Relaxed point defects in MoS4B2 (P-6)

Each is one defect in a periodic cell, named by the atoms that it adds and removes. Nearby atoms may have rearranged, and its site needn't be the most stable one. Unless it was free, the lattice is the bulk crystal's, which may come from another functional.

One B vacancy (B41Mo21S84, charge -3), loosely relaxed in r2SCAN+rVV10:
146
Lattice="0 0 13.6068 12.2856 7.0931 0 0 14.1862 0" pbc="T T T"
Mo 4.681 4.056 0.004
Mo 1.753 5.071 0.006
Mo 4.098 7.095 0.003
Mo 1.177 8.11 0.002
Mo 6.437 9.115 -0.001
Mo 8.774 11.148 -0.001
Mo 5.852 12.168 -0.001
Mo 11.118 13.172 0.004
Mo 7.614 17.229 -0.001
S 0.586 1.685 1.577
S 2.922 3.712 1.581
S -0.001 4.726 1.589
S 8.191 4.729 1.584
S 5.263 5.745 1.587
S 2.346 6.759 1.59
S 10.534 6.757 1.578
S 7.61 7.763 1.576
S 4.681 8.782 1.584
S 1.758 9.805 1.575
S 9.947 9.802 1.573
S 7.014 10.806 1.576
S 4.096 11.825 1.582
S 1.167 12.838 1.576
S 9.356 12.837 1.583
S 6.439 13.853 1.582
S 3.518 14.86 1.574
S 11.708 14.86 1.58
S 8.776 15.872 1.583
S 5.855 16.894 1.584
S 11.111 17.899 1.57
S 6.447 5.159 5.049
S 1.005 6.11 4.953
S 4.216 7.203 5
S 0.554 3.007 5.068
S 3.342 3.996 5.06
S 9.355 6.087 5.125
S 7.07 8.158 5.125
S 1.766 9.093 5.077
S 9.944 9.122 5.109
S 4.69 10.186 5.107
S 7.598 11.185 5.122
S 2.343 12.136 5.109
S 10.474 12.15 5.076
S 5.267 13.227 5.148
S 0.001 14.171 5.101
S 8.147 14.232 5.136
S 2.916 15.14 5.147
S 11.049 15.252 5.092
S 11.689 18.232 5.116
S 8.726 17.257 5.166
S 5.808 16.317 5.282
B 5.166 3.922 5.821
B 0.548 7.72 5.846
B 12.273 11.863 5.843
B 2.29 2.624 5.928
B 5.838 6.827 5.928
B 3.558 8.73 5.896
B 11.689 8.782 5.919
B 6.442 9.833 5.935
B 1.179 10.763 5.917
B 9.345 10.829 5.932
B 4.111 11.835 5.948
B 9.924 13.861 5.917
B 11.118 19.927 5.939
B 8.146 4.761 5.978
B 8.787 7.799 5.95
B 7.015 12.867 5.971
B 1.755 13.803 5.951
B 4.669 14.891 6.034
B 7.573 15.907 6.04
B 10.482 16.9 5.958
B 3.996 4.623 6.8
B 0.029 4.714 7.57
B 0.595 7.736 7.569
B 3.541 8.734 7.631
B 11.687 8.776 7.645
B 1.179 10.77 7.643
B 9.956 13.832 7.645
B 2.273 2.637 7.67
B 8.141 4.777 7.713
B 5.913 6.755 7.681
B 8.79 7.783 7.674
B 6.466 9.822 7.659
B 9.38 10.817 7.657
B 4.112 11.796 7.671
B 7.034 12.849 7.7
B 1.761 13.81 7.676
B 10.505 16.892 7.683
B 11.129 19.939 7.664
B 3.126 5.665 7.789
B 4.722 14.856 7.761
B 7.572 15.855 7.765
S 1.263 6.049 8.334
S 1.764 9.071 8.438
S 0.541 3.023 8.46
S 3.477 3.873 8.54
S 9.408 6.093 8.499
S 7.049 8.169 8.485
S 9.956 9.123 8.486
S 4.688 10.111 8.481
S 7.635 11.167 8.498
S 2.343 12.113 8.495
S 10.589 12.164 8.46
S 5.256 13.115 8.532
S 0.01 14.178 8.492
S 8.251 14.162 8.527
S 2.897 15.15 8.522
S 11.141 15.178 8.462
S 8.769 17.247 8.542
S 11.719 18.229 8.484
S 6.532 5.205 8.607
S 4.168 7.104 8.564
S 5.9 16.064 8.645
S 0.587 1.689 12.017
S 2.923 3.719 12.028
S 0.004 4.733 12.021
S 8.189 4.729 12.015
S 5.26 5.742 12.022
S 2.343 6.755 12.024
S 10.533 6.757 12.019
S 7.608 7.762 12.025
S 4.681 8.777 12.021
S 1.758 9.798 12.024
S 9.946 9.803 12.027
S 7.014 10.807 12.028
S 4.098 11.823 12.018
S 1.168 12.838 12.018
S 9.362 12.835 12.023
S 6.44 13.854 12.018
S 3.521 14.862 12.025
S 11.708 14.856 12.031
S 8.775 15.87 12.02
S 5.853 16.901 12.028
S 11.109 17.896 12.027
Mo 0.003 0.004 13.601
Mo 2.343 2.025 13.603
Mo 7.019 6.073 13.604
Mo 9.365 8.108 13.603
Mo 3.52 10.137 13.603
Mo 11.708 10.139 13.602
Mo 0.587 11.149 13.601
Mo 2.927 13.171 13.602
Mo 8.193 14.184 13.604
Mo 5.272 15.206 13.604
Mo 10.528 16.207 13.605
Mo 9.941 19.255 13.603

One B vacancy (B41Mo21S84, charge -2, atomic moments summing to 0.5 μB), loosely relaxed in r2SCAN+rVV10:
146
Lattice="0 0 13.6068 12.2856 7.0931 0 0 14.1862 0" pbc="T T T"
Mo 2.342 2.017 0.009
Mo 4.67 4.047 0.007
Mo 1.748 5.068 0.007
Mo 7.009 6.073 0.009
Mo 4.091 7.096 0.008
Mo 1.166 8.11 0.008
Mo 9.36 8.11 0.009
Mo 6.425 9.119 0.01
Mo 3.514 10.139 0.009
Mo 11.701 10.136 0.009
Mo 0.585 11.146 0.009
Mo 8.762 11.148 0.01
Mo 5.84 12.165 0.011
Mo 2.923 13.169 0.01
Mo 11.11 13.17 0.008
Mo 0.001 14.186 0.009
Mo 8.177 14.183 0.009
Mo 5.264 15.197 0.009
Mo 10.522 16.207 0.009
Mo 7.605 17.223 0.01
Mo 9.935 19.251 0.009
S 0.584 1.685 1.592
S 2.911 3.709 1.587
S 8.18 4.727 1.596
S 5.251 5.738 1.591
S 2.336 6.756 1.591
S 10.53 6.756 1.59
S 7.603 7.765 1.585
S 4.672 8.778 1.596
S 1.753 9.799 1.588
S 9.941 9.804 1.588
S 7.005 10.808 1.592
S 4.09 11.824 1.602
S 12.279 11.82 1.594
S 1.163 12.837 1.596
S 9.35 12.836 1.593
S 6.428 13.85 1.601
S 3.511 14.855 1.593
S 11.7 14.857 1.586
S 8.767 15.866 1.595
S 5.842 16.89 1.587
S 11.106 17.896 1.586
S 0.559 3.07 5.102
S 3.524 4.033 5.104
S 6.445 5.096 5.106
S 1.169 6.075 5.1
S 9.356 6.081 5.11
S 4.102 7.074 5.102
S 12.263 7.08 5.102
S 7.024 8.117 5.117
S 1.768 9.113 5.107
S 9.954 9.111 5.117
S 4.678 10.1 5.102
S 7.642 11.136 5.112
S 2.369 12.173 5.094
S 10.521 12.171 5.105
S 5.302 13.081 5.05
S 8.174 14.2 5.093
S 2.823 15.224 5.058
S 11.115 15.211 5.109
S 5.918 16.276 5.077
S 8.819 17.246 5.104
S 11.728 18.254 5.112
B 2.328 2.65 5.903
B 5.311 3.676 5.908
B 8.191 4.732 5.93
B 2.937 5.711 5.922
B 5.866 6.757 5.937
B 0.587 7.766 5.929
B 8.776 7.768 5.94
B 3.53 8.759 5.931
B 11.707 8.778 5.928
B 6.441 9.804 5.928
B 1.205 10.832 5.922
B 9.364 10.795 5.938
B 4.154 11.842 5.901
B 12.263 11.824 5.932
B 6.972 12.828 5.902
B 1.769 13.9 5.902
B 9.915 13.858 5.922
B 7.573 15.913 5.906
B 10.548 16.917 5.934
B 11.109 19.944 5.936
B 2.339 2.705 7.63
B 5.273 3.716 7.635
B 2.929 5.734 7.649
B 1.188 10.815 7.647
B 4.103 11.822 7.629
B 7.023 12.841 7.631
B 1.758 13.848 7.631
B 9.938 13.853 7.649
B 7.616 15.879 7.635
B 8.193 4.729 7.657
B 5.854 6.756 7.663
B 0.587 7.767 7.654
B 8.777 7.768 7.666
B 3.519 8.773 7.657
B 11.709 8.781 7.656
B 6.438 9.803 7.655
B 9.368 10.807 7.661
B 12.28 11.826 7.656
B 10.542 16.9 7.657
B 11.117 19.934 7.662
B 4.682 14.862 7.955
S 0.59 3.046 8.492
S 3.519 4.049 8.471
S 6.441 5.064 8.498
S 1.173 6.079 8.491
S 9.361 6.079 8.503
S 4.098 7.087 8.498
S 7.02 8.115 8.495
S 1.761 9.118 8.484
S 9.953 9.116 8.496
S 4.683 10.138 8.491
S 7.613 11.156 8.488
S 2.356 12.165 8.475
S 10.533 12.167 8.497
S 5.275 13.155 8.515
S 0.01 14.188 8.497
S 8.19 14.192 8.48
S 2.908 15.207 8.509
S 11.116 15.204 8.485
S 5.869 16.224 8.509
S 8.784 17.231 8.496
S 11.721 18.247 8.49
S 0.582 1.685 12.033
S 2.911 3.709 12.036
S 8.181 4.726 12.031
S 5.252 5.739 12.033
S 2.336 6.756 12.032
S 10.529 6.755 12.035
S 7.603 7.765 12.042
S 4.673 8.78 12.029
S 1.754 9.799 12.036
S 9.939 9.804 12.038
S 7.006 10.806 12.037
S 4.091 11.823 12.027
S 12.279 11.819 12.03
S 1.164 12.836 12.031
S 9.349 12.834 12.032
S 6.429 13.847 12.026
S 3.511 14.854 12.033
S 11.7 14.858 12.037
S 8.767 15.866 12.032
S 5.844 16.891 12.036
S 11.106 17.895 12.039

One S vacancy (B42Mo21S83, charge -2), loosely relaxed in r2SCAN+rVV10:
146
Lattice="0 0 13.6068 12.2856 7.0931 0 0 14.1862 0" pbc="T T T"
Mo 0.013 0.025 0.023
Mo 4.654 4.055 0.028
Mo 7.02 6.088 0.049
Mo 4.066 7.071 0.021
Mo 9.392 8.143 0.027
Mo 6.43 9.116 0.03
Mo 3.509 10.125 0.019
Mo 0.586 11.15 0.02
Mo 5.854 12.153 0.01
Mo 2.932 13.16 0.012
Mo 5.272 15.194 0.014
Mo 7.605 17.231 0.032
Mo 9.949 19.269 0.043
S 2.234 6.65 1.545
S 10.071 9.907 1.544
S 9.457 12.823 1.537
S 11.697 14.743 1.529
S 0.615 1.775 1.593
S 2.821 3.697 1.588
S 8.189 4.733 1.625
S 5.234 5.744 1.615
S 10.547 6.791 1.615
S 7.633 7.795 1.61
S 4.655 8.759 1.607
S 1.736 9.765 1.579
S 7.045 10.813 1.579
S 4.099 11.812 1.6
S 1.17 12.847 1.601
S 6.457 13.84 1.593
S 3.515 14.855 1.576
S 8.783 15.858 1.589
S 5.831 16.894 1.6
S 11.116 17.879 1.599
S 0.002 0.001 5.096
S 0.585 3.046 5.095
S 3.517 4.058 5.103
S 6.439 5.068 5.101
S 1.167 6.079 5.095
S 9.359 6.079 5.101
S 4.095 7.095 5.097
S 7.015 8.111 5.11
S 1.757 9.116 5.108
S 9.944 9.115 5.102
S 4.681 10.138 5.103
S 7.61 11.15 5.108
S 2.345 12.159 5.102
S 10.535 12.159 5.094
S 5.263 13.172 5.102
S 8.19 14.188 5.095
S 2.922 15.203 5.106
S 11.112 15.205 5.101
S 5.851 16.208 5.109
S 8.775 17.231 5.099
S 11.708 18.244 5.108
B 2.338 2.707 5.935
B 5.268 3.716 5.939
B -0.001 4.73 5.938
B 8.19 4.73 5.94
B 2.923 5.746 5.935
B 5.846 6.755 5.94
B 0.581 7.765 5.936
B 8.772 7.767 5.939
B 3.512 8.781 5.941
B 11.703 8.782 5.933
B 6.433 9.8 5.943
B 1.174 10.808 5.941
B 9.365 10.809 5.936
B 4.095 11.822 5.943
B 7.02 12.839 5.939
B 1.752 13.847 5.938
B 9.943 13.847 5.932
B 4.676 14.859 5.942
B 7.608 15.874 5.938
B 10.529 16.892 5.937
B 11.116 19.932 5.938
B 2.337 2.707 7.659
B 5.268 3.716 7.662
B -0.001 4.73 7.662
B 8.19 4.73 7.664
B 2.923 5.747 7.661
B 5.846 6.755 7.666
B 0.581 7.765 7.66
B 8.773 7.767 7.663
B 3.512 8.78 7.667
B 11.703 8.782 7.66
B 6.433 9.8 7.667
B 1.174 10.808 7.665
B 9.365 10.809 7.661
B 4.095 11.822 7.667
B 7.02 12.839 7.665
B 1.752 13.848 7.665
B 9.942 13.846 7.659
B 4.676 14.859 7.665
B 7.607 15.875 7.664
B 10.528 16.892 7.661
B 11.115 19.931 7.664
S 0 0.002 8.504
S 0.585 3.043 8.499
S 3.515 4.058 8.491
S 6.438 5.067 8.504
S 1.168 6.08 8.501
S 9.36 6.079 8.504
S 4.095 7.093 8.506
S 7.017 8.11 8.498
S 1.755 9.114 8.497
S 9.947 9.116 8.495
S 4.68 10.137 8.507
S 7.612 11.151 8.497
S 2.343 12.16 8.505
S 10.534 12.161 8.5
S 5.264 13.172 8.505
S 8.192 14.189 8.504
S 2.92 15.205 8.495
S 11.11 15.203 8.489
S 5.851 16.209 8.497
S 8.776 17.231 8.502
S 11.706 18.242 8.496
S 12.283 11.83 11.883
S 0.586 1.674 11.993
S 2.937 3.711 12.002
S 2.33 6.727 12.011
S 1.752 9.801 12.04
S 9.98 9.813 12.024
S 7.007 10.789 12.036
S 4.095 11.804 12.037
S 1.161 12.84 12.046
S 9.315 12.849 11.959
S 6.433 13.849 12.031
S 3.536 14.831 12.024
S 11.695 14.895 11.976
S 8.762 15.892 12.037
S 8.188 4.747 12.07
S 5.262 5.748 12.068
S 10.533 6.773 12.067
S 7.622 7.771 12.074
S 4.67 8.756 12.054
S 5.848 16.907 12.06
S 11.101 17.92 12.056
Mo 11.112 13.149 13.445
Mo 1.667 4.951 13.539
Mo 11.848 10.215 13.543
Mo 2.356 2.007 13.584
Mo 1.142 8.09 13.585
Mo 8.787 11.182 13.581
Mo 8.194 14.178 13.598
Mo 10.529 16.204 13.605

One S vacancy (B42Mo21S83, charge -1, atomic moments summing to 0.9 μB), loosely relaxed in r2SCAN+rVV10:
146
Lattice="0 0 13.6068 12.2856 7.0931 0 0 14.1862 0" pbc="T T T"
Mo 0.001 0.019 0.003
Mo 4.655 4.062 0.017
Mo 7.019 6.08 0.036
Mo 4.081 7.085 0.012
Mo 9.375 8.122 0.01
Mo 6.433 9.115 0.018
Mo 3.516 10.139 0.012
Mo 0.586 11.15 0.018
Mo 5.857 12.165 0.018
Mo 2.924 13.179 0.015
Mo 8.217 14.175 0.021
Mo 5.274 15.201 0.026
Mo 10.537 16.177 0.026
Mo 7.604 17.222 0.042
Mo 9.943 19.245 0.034
S 0.55 1.787 1.537
S 2.8 3.77 1.54
S 8.188 4.727 1.621
S 5.24 5.744 1.604
S 2.269 6.71 1.567
S 10.539 6.769 1.594
S 7.625 7.779 1.595
S 4.667 8.769 1.595
S 1.752 9.783 1.577
S 10.019 9.86 1.551
S 7.041 10.806 1.578
S 4.097 11.823 1.597
S 9.47 12.794 1.559
S 1.162 12.854 1.594
S 6.459 13.842 1.606
S 11.749 14.748 1.562
S 3.497 14.882 1.581
S 8.787 15.853 1.617
S 5.822 16.902 1.607
S 11.12 17.873 1.599
S 0.002 0.001 5.096
S 0.586 3.045 5.095
S 3.517 4.056 5.102
S 6.439 5.067 5.1
S 1.167 6.078 5.095
S 9.359 6.078 5.099
S 4.096 7.095 5.095
S 7.015 8.111 5.107
S 1.756 9.116 5.107
S 9.945 9.115 5.102
S 4.681 10.138 5.101
S 7.61 11.15 5.107
S 2.344 12.159 5.102
S 10.535 12.159 5.096
S 5.263 13.172 5.102
S 8.191 14.186 5.096
S 2.922 15.202 5.108
S 11.111 15.205 5.103
S 5.851 16.207 5.109
S 8.775 17.23 5.1
S 11.707 18.243 5.108
B 2.338 2.707 5.936
B 5.269 3.715 5.938
B -0.001 4.729 5.938
B 8.19 4.729 5.939
B 2.924 5.745 5.933
B 5.847 6.754 5.938
B 0.582 7.765 5.935
B 8.772 7.766 5.937
B 3.512 8.781 5.938
B 11.703 8.782 5.933
B 6.433 9.8 5.94
B 1.174 10.808 5.941
B 9.364 10.808 5.935
B 4.095 11.822 5.942
B 7.02 12.838 5.939
B 1.752 13.847 5.939
B 9.943 13.846 5.934
B 4.677 14.858 5.942
B 7.608 15.873 5.939
B 10.529 16.893 5.938
B 11.115 19.932 5.938
B 2.338 2.707 7.661
B 5.268 3.715 7.662
B -0.001 4.729 7.662
B 8.19 4.729 7.664
B 2.924 5.745 7.66
B 5.847 6.754 7.664
B 0.582 7.765 7.66
B 8.772 7.766 7.661
B 3.512 8.781 7.665
B 11.703 8.781 7.66
B 6.433 9.8 7.665
B 1.174 10.808 7.666
B 9.364 10.808 7.66
B 4.095 11.822 7.666
B 7.02 12.838 7.665
B 1.752 13.847 7.666
B 9.943 13.846 7.661
B 4.677 14.859 7.666
B 7.608 15.874 7.665
B 10.529 16.892 7.663
B 11.115 19.932 7.664
S 0 0.002 8.504
S 0.585 3.043 8.5
S 3.515 4.058 8.492
S 6.439 5.067 8.503
S 1.169 6.079 8.499
S 9.359 6.079 8.503
S 4.096 7.093 8.503
S 7.017 8.11 8.496
S 1.755 9.114 8.495
S 9.947 9.115 8.49
S 4.681 10.137 8.505
S 7.612 11.15 8.496
S 2.343 12.16 8.505
S 10.534 12.16 8.5
S 5.264 13.172 8.506
S 8.192 14.187 8.505
S 2.921 15.204 8.497
S 11.112 15.203 8.492
S 5.851 16.209 8.497
S 8.776 17.23 8.504
S 11.706 18.243 8.497
S 0.005 4.717 11.896
S 0.587 1.674 11.988
S 2.922 3.722 12.007
S 2.359 6.76 11.98
S 4.681 8.774 12.042
S 1.757 9.814 12.035
S 9.925 9.784 11.981
S 7.01 10.802 12.042
S 4.1 11.827 12.041
S 1.165 12.837 12.042
S 9.377 12.841 12.009
S 11.696 14.843 12.016
S 3.526 14.861 12.043
S 5.266 5.739 12.055
S 10.527 6.742 12.05
S 7.607 7.753 12.057
S 6.453 13.853 12.05
S 8.774 15.87 12.064
S 5.851 16.898 12.064
S 11.103 17.884 12.064
S 8.186 18.906 12.065
Mo 1.682 5.114 13.511
Mo 11.686 10.184 13.496
Mo 11.197 13.101 13.537
Mo 2.325 2.043 13.593
Mo 1.178 8.097 13.586
Mo 8.795 11.151 13.591

One interstitial Mo atom (B42Mo22S84, charge +2), loosely relaxed in r2SCAN+rVV10:
148
Lattice="0 0 13.6068 12.2856 7.0931 0 0 14.1862 0" pbc="T T T"
S 0.596 1.698 1.515
S 10.52 6.759 1.515
S 1.17 12.824 1.514
S 2.931 3.714 1.56
S 5.27 5.748 1.571
S 2.341 6.751 1.572
S 7.607 7.778 1.56
S 4.675 8.784 1.572
S 1.749 9.794 1.56
S 9.942 9.81 1.56
S 7.015 10.811 1.565
S 4.102 11.826 1.566
S 12.28 11.828 1.566
S 9.357 12.841 1.571
S 6.443 13.853 1.57
S 3.525 14.861 1.56
S 11.704 14.857 1.565
S 8.776 15.871 1.57
S 5.855 16.896 1.565
S 11.106 17.892 1.561
S 8.191 18.909 1.566
Mo 0 0.003 2.909
S 0.582 3.04 5.131
S 3.51 4.051 5.116
S 6.438 5.062 5.105
S 1.168 6.08 5.106
S 9.365 6.075 5.131
S 4.097 7.092 5.102
S 7.025 8.105 5.116
S 1.756 9.121 5.116
S 9.957 9.106 5.135
S 4.685 10.135 5.106
S 7.615 11.147 5.109
S 2.346 12.163 5.131
S 10.536 12.161 5.105
S 5.267 13.168 5.105
S 8.192 14.186 5.098
S 2.912 15.197 5.135
S 11.113 15.205 5.109
S 5.849 16.205 5.109
S 8.774 17.228 5.105
S 11.709 18.253 5.135
S 0.002 14.185 5.31
B 5.267 3.709 5.944
B 2.924 5.746 5.944
B 5.847 6.749 5.944
B 0.581 7.768 5.944
B 3.516 8.78 5.944
B 6.439 9.797 5.944
B 9.363 10.819 5.946
B 7.025 12.837 5.941
B 9.94 13.849 5.941
B 4.69 14.853 5.946
B 7.607 15.868 5.941
B 10.52 16.882 5.945
B 2.34 2.71 5.963
B 8.769 7.762 5.963
B 11.686 8.837 6.014
B 1.18 10.803 5.963
B 4.111 11.816 5.952
B 12.282 11.836 5.952
B 1.813 13.832 6.014
B 8.18 18.902 5.952
B 11.075 19.885 6.014
B 2.339 2.708 7.689
B 5.268 3.711 7.67
B -0.001 4.736 7.68
B 2.925 5.746 7.672
B 5.847 6.75 7.672
B 0.582 7.767 7.67
B 8.771 7.763 7.689
B 3.516 8.779 7.672
B 11.699 8.798 7.736
B 6.437 9.797 7.67
B 1.177 10.805 7.689
B 9.363 10.811 7.675
B 4.104 11.817 7.68
B 7.024 12.837 7.668
B 1.772 13.84 7.736
B 9.941 13.847 7.669
B 4.683 14.856 7.675
B 7.608 15.869 7.668
B 10.527 16.887 7.674
B 8.184 18.908 7.679
B 11.102 19.916 7.736
S 0.592 3.059 8.537
S 3.519 4.059 8.504
S 6.435 5.062 8.51
S 1.17 6.083 8.51
S 9.343 6.073 8.537
S 4.097 7.092 8.51
S 7.014 8.108 8.504
S 1.759 9.11 8.504
S 9.934 9.121 8.526
S 4.687 10.132 8.51
S 7.611 11.15 8.5
S 2.356 12.145 8.537
S 10.533 12.162 8.51
S 5.27 13.17 8.51
S 8.192 14.186 8.508
S 2.935 15.209 8.526
S 11.111 15.2 8.499
S 5.854 16.206 8.499
S 8.774 17.224 8.509
S 11.708 18.227 8.526
S 0.002 14.185 8.552
S 0.597 1.712 11.97
S 2.932 3.725 12.006
S 0 4.742 11.998
S 8.179 4.724 11.998
S 5.267 5.75 12.012
S 2.345 6.753 12.01
S 10.507 6.755 11.97
S 7.597 7.773 12.008
S 4.675 8.781 12.011
S 1.758 9.788 12.007
S 9.938 9.816 11.99
S 7.014 10.81 12.012
S 4.106 11.817 12
S 1.183 12.816 11.971
S 9.356 12.841 12.004
S 6.443 13.854 12.006
S 3.532 14.86 11.99
S 11.706 14.858 12.01
S 8.776 15.87 12.005
S 5.853 16.896 12.011
S 11.102 17.886 11.987
Mo 0 0.002 13.501
Mo 2.363 2.02 13.575
Mo 4.684 4.06 13.592
Mo 1.75 5.062 13.592
Mo 7.029 6.082 13.592
Mo 4.093 7.094 13.596
Mo 1.173 8.101 13.592
Mo 9.361 8.13 13.576
Mo 6.428 9.123 13.592
Mo 3.506 10.139 13.592
Mo 11.686 10.143 13.577
Mo 0.563 11.132 13.575
Mo 8.772 11.154 13.591
Mo 5.852 12.164 13.591
Mo 2.939 13.183 13.578
Mo 11.112 13.175 13.59
Mo 8.192 14.187 13.592
Mo 5.272 15.202 13.591
Mo 10.529 16.208 13.59
Mo 7.607 17.223 13.59
Mo 9.944 19.233 13.576

One interstitial Mo atom (B42Mo22S84, charge -2), loosely relaxed in r2SCAN+rVV10:
148
Lattice="0 0 13.6068 12.2856 7.0931 0 0 14.1862 0" pbc="T T T"
Mo 2.39 1.791 0.019
Mo 4.683 3.79 0.019
Mo 1.798 4.802 0.01
Mo 7.064 5.807 0.006
Mo 3.566 9.886 0.007
Mo 8.816 10.887 0.007
Mo 5.885 11.904 0.021
Mo 2.991 12.907 0.025
Mo 0.044 13.924 0.005
Mo 8.251 13.958 0.025
Mo 10.574 15.946 0.012
Mo 7.685 16.939 0.019
Mo 5.325 14.901 0.164
S 0.621 1.431 1.593
S 2.958 3.454 1.618
S 0.039 4.47 1.585
S 5.296 5.498 1.582
S 2.39 6.502 1.582
S 10.581 6.495 1.584
S 7.657 7.497 1.58
S 4.733 8.526 1.581
S 1.805 9.547 1.573
S 9.991 9.532 1.574
S 7.063 10.525 1.582
S 4.146 11.568 1.624
S 1.206 12.568 1.585
S 9.42 12.572 1.589
S 11.757 14.596 1.584
S 8.837 15.622 1.631
S 11.16 17.638 1.584
S 8.25 18.661 1.586
S 6.61 13.493 1.822
S 3.453 14.58 1.808
S 5.937 16.747 1.784
Mo 5.343 14.885 3.002
S 0.547 3.234 5.102
S 3.463 4.247 5.088
S 6.4 5.26 5.069
S 1.127 6.272 5.089
S 9.316 6.271 5.083
S 4.053 7.284 5.074
S 12.242 7.284 5.098
S 6.978 8.312 5.077
S 1.716 9.314 5.096
S 9.908 9.312 5.101
S 4.642 10.331 5.073
S 7.57 11.354 5.085
S 2.3 12.361 5.088
S 10.503 12.355 5.096
S 5.233 13.431 5.082
S 8.172 14.375 5.088
S 2.859 15.404 5.133
S 11.079 15.397 5.093
S 5.81 16.351 5.105
S 8.74 17.414 5.082
S 11.664 18.44 5.091
B 5.214 3.933 5.901
B 8.149 4.916 5.916
B 2.884 5.938 5.922
B 5.808 6.953 5.909
B 0.544 7.961 5.926
B 8.729 7.96 5.92
B 3.474 8.975 5.914
B 11.66 8.972 5.935
B 6.395 9.999 5.916
B 1.134 11.009 5.925
B 9.324 11.008 5.926
B 4.032 12.004 5.907
B 12.246 12.013 5.934
B 6.998 13.035 5.922
B 9.92 14.042 5.939
B 7.596 16.053 5.926
B 10.494 17.086 5.924
B 11.069 20.124 5.928
B 2.285 2.906 5.953
B 1.697 14.04 5.951
B 4.61 15.055 5.976
B 5.228 3.907 7.631
B 8.149 4.918 7.64
B 2.886 5.938 7.647
B 5.809 6.95 7.636
B 8.728 7.959 7.644
B 3.476 8.976 7.639
B 6.394 9.995 7.64
B 1.134 11.008 7.649
B 9.321 11.006 7.65
B 4.057 12.019 7.633
B 6.981 13.033 7.646
B 7.574 16.063 7.649
B 10.492 17.087 7.648
B 2.294 2.904 7.674
B 0.544 7.961 7.651
B 11.661 8.973 7.66
B 12.246 12.014 7.658
B 1.707 14.039 7.673
B 9.913 14.043 7.661
B 4.628 15.059 7.691
B 11.069 20.123 7.653
S 0.541 3.236 8.505
S 3.482 4.256 8.487
S 6.398 5.26 8.47
S 1.132 6.274 8.491
S 9.312 6.271 8.484
S 4.06 7.288 8.481
S 12.237 7.283 8.504
S 6.975 8.306 8.478
S 1.721 9.313 8.473
S 9.9 9.311 8.478
S 4.643 10.33 8.475
S 7.567 11.345 8.482
S 2.312 12.35 8.492
S 10.497 12.352 8.497
S 5.227 13.363 8.493
S 8.152 14.377 8.495
S 2.872 15.4 8.522
S 11.078 15.403 8.493
S 5.817 16.413 8.483
S 8.738 17.421 8.485
S 11.664 18.438 8.487
S 0.648 1.424 12.03
S 2.969 3.452 12.038
S 0.046 4.471 12.024
S 5.305 5.466 12.032
S 2.387 6.493 12.025
S 10.585 6.494 12.018
S 7.654 7.492 12.023
S 4.728 8.533 12.021
S 1.812 9.548 12.033
S 9.988 9.54 12.032
S 7.061 10.557 12.037
S 4.147 11.577 12.031
S 1.23 12.588 12.035
S 9.388 12.581 12.033
S 11.748 14.6 12.027
S 8.825 15.619 12.03
S 11.155 17.631 12.022
S 8.226 18.641 12.028
S 6.465 13.633 12.108
S 3.622 14.622 12.118
S 5.877 16.562 12.135
Mo 4.138 6.837 13.601
Mo 9.409 7.839 13.601
Mo 1.22 7.85 13.605
Mo 6.486 8.846 13.6
Mo 11.747 9.868 13.604
Mo 0.62 10.888 13.602
Mo 11.163 12.909 13.605
Mo 9.994 18.991 13.602
